Relaxed structures: LuF3

One point defect at a time was put into LuF3: F vacancy; Lu vacancy; Lu interstitial. The perfect cell has 32 atoms. Its lattice was held, and the atoms relaxed.

A neutral F vacancy in LuF3 (Pm-3m), 32-atom cell, spin-polarized, relaxed in HSE06:
{"group": "P4/mmm", "cell": {"a": 8.566, "c": 8.566}, "sites": [["F", "1a", 0, 0, 0], ["F", "1c", 0.5, 0.5, 0], ["F", "1d", 0.5, 0.5, 0.5], ["F", "2e", 0, 0.5, 0.5], ["F", "2f", 0, 0.5, 0], ["F", "8s", 0, 0.2493, 0.251], ["F", "8t", 0.2499, 0.5, 0.2496], ["Lu", "2g", 0, 0, 0.2523], ["Lu", "2h", 0.5, 0.5, 0.25], ["Lu", "4i", 0, 0.5, 0.2502]]}

A neutral F vacancy in LuF3 (Pm-3m), 32-atom cell, spin-polarized, relaxed in PBEsol:
{"group": "P4/mmm", "cell": {"a": 8.515, "c": 8.515}, "sites": [["F", "1a", 0, 0, 0], ["F", "1c", 0.5, 0.5, 0], ["F", "1d", 0.5, 0.5, 0.5], ["F", "2e", 0, 0.5, 0.5], ["F", "2f", 0, 0.5, 0], ["F", "8s", 0, 0.2492, 0.2516], ["F", "8t", 0.2499, 0.5, 0.2494], ["Lu", "2g", 0, 0, 0.2521], ["Lu", "2h", 0.5, 0.5, 0.25], ["Lu", "4i", 0, 0.5, 0.2503]]}

A neutral F vacancy in LuF3 (Pm-3m), 32-atom cell, spin-polarized, relaxed in r2SCAN:
{"group": "P4/mmm", "cell": {"a": 8.531, "c": 8.531}, "sites": [["F", "1a", 0, 0, 0], ["F", "1c", 0.5, 0.5, 0], ["F", "1d", 0.5, 0.5, 0.5], ["F", "2e", 0, 0.5, 0.5], ["F", "2f", 0, 0.5, 0], ["F", "8s", 0, 0.2493, 0.2501], ["F", "8t", 0.2499, 0.5, 0.2498], ["Lu", "2g", 0, 0, 0.2525], ["Lu", "2h", 0.5, 0.5, 0.25], ["Lu", "4i", 0, 0.5, 0.2501]]}

A neutral Lu interstitial in LuF3 (Pm-3m), 32-atom cell, spin-polarized, relaxed in HSE06:
33
Lattice="6.057 -3.497 4.9455 0 6.994 4.9455 -6.057 -3.497 4.9455" pbc="T T T"
F -1.454 -0.781 1.332
Lu -3.031 -1.689 2.523
Lu -0.002 3.099 2.606
F 1.002 1.199 3.329
F 1.49 -2.481 3.735
F -1.457 -2.399 3.797
Lu 2.69 1.545 4.804
Lu -0.007 -3.436 4.993
Lu -3.101 1.757 5.108
F -1.424 0.638 5.904
F 4.466 0.791 6.217
F 1.535 -4.221 6.263
F 1.452 0.794 6.318
F -0.083 -1.824 6.414
F -4.363 0.838 6.67
Lu 3.056 5.194 7.442
Lu -0.128 0.04 7.535
F -2.649 -3.562 8.54
F 4.489 4.1 8.528
F -5.782 1.715 8.626
F -4.505 4.187 8.59
F 4.385 -0.9 8.713
F -1.933 -0.565 8.653
F 2.796 -3.486 8.764
F 0.273 1.781 8.762
F 1.253 -0.989 8.893
Lu -3.575 1.168 8.913
Lu 6.008 3.489 9.853
F 0.056 -5.124 10.749
F -4.365 2.399 10.752
F -3.024 0.123 10.878
F 2.959 0.23 10.955
F -1.568 2.491 10.988

A neutral Lu interstitial in LuF3 (Pm-3m), 32-atom cell, spin-polarized, relaxed in PBEsol:
33
Lattice="6.0211 -3.4763 4.9162 0 6.9525 4.9162 -6.0211 -3.4763 4.9162" pbc="T T T"
F -1.445 -0.781 1.336
Lu -3.02 -1.682 2.519
Lu -0.006 3.089 2.579
F 1.01 1.236 3.324
F 1.469 -2.463 3.715
F -1.45 -2.363 3.793
Lu 2.688 1.534 4.779
Lu -0.017 -3.416 4.971
Lu -3.074 1.754 5.081
F -1.402 0.629 5.849
F 1.52 -4.186 6.24
F 4.452 0.785 6.164
F 1.449 0.81 6.287
F -0.087 -1.813 6.389
F -4.306 0.817 6.651
Lu 3.028 5.15 7.394
Lu -0.125 0.052 7.488
F -2.639 -3.541 8.473
F -4.486 4.145 8.534
F 4.452 4.055 8.476
F -1.948 -0.544 8.576
F -5.749 1.687 8.56
F 2.768 -3.461 8.72
F 4.366 -0.874 8.668
F 0.286 1.768 8.725
F 1.242 -0.981 8.847
Lu -3.543 1.163 8.849
Lu 5.968 3.453 9.794
F 0.069 -5.104 10.684
F -4.343 2.365 10.678
F -3.005 0.102 10.801
F 2.928 0.242 10.882
F -1.565 2.458 10.92

A neutral Lu interstitial in LuF3 (Pm-3m), 32-atom cell, spin-polarized, relaxed in r2SCAN:
33
Lattice="6.0321 -3.4826 4.9252 0 6.9652 4.9252 -6.0321 -3.4826 4.9252" pbc="T T T"
Lu -3.036 -1.716 2.521
Lu 0.031 3.117 2.596
F 1.013 1.216 3.313
F 1.518 -2.485 3.798
F -1.409 -2.344 3.763
Lu 2.696 1.579 4.772
Lu -0.033 -3.45 4.973
Lu -3.075 1.744 5.067
F -1.427 0.588 5.858
F 4.512 -4.214 6.243
F 4.475 0.807 6.172
F 1.417 -4.283 6.318
F 1.451 0.776 6.254
F -0.121 -1.858 6.411
F -4.324 0.917 6.678
Lu 3.022 5.184 7.43
Lu -0.115 0.035 7.484
F -2.605 -3.488 8.442
F -5.802 1.698 8.621
F -4.394 4 8.589
F 2.741 -3.51 8.747
F 4.39 -0.921 8.653
F -1.908 -0.478 8.651
F 0.317 1.757 8.723
F 1.267 -1.001 8.822
Lu -3.539 1.232 8.9
Lu 5.974 3.479 9.841
F 0.141 -5.073 10.684
F -4.411 2.365 10.769
F -1.688 2.437 10.799
F -3.042 0.105 10.874
F 2.94 0.242 10.865
F -1.499 0.671 13.393
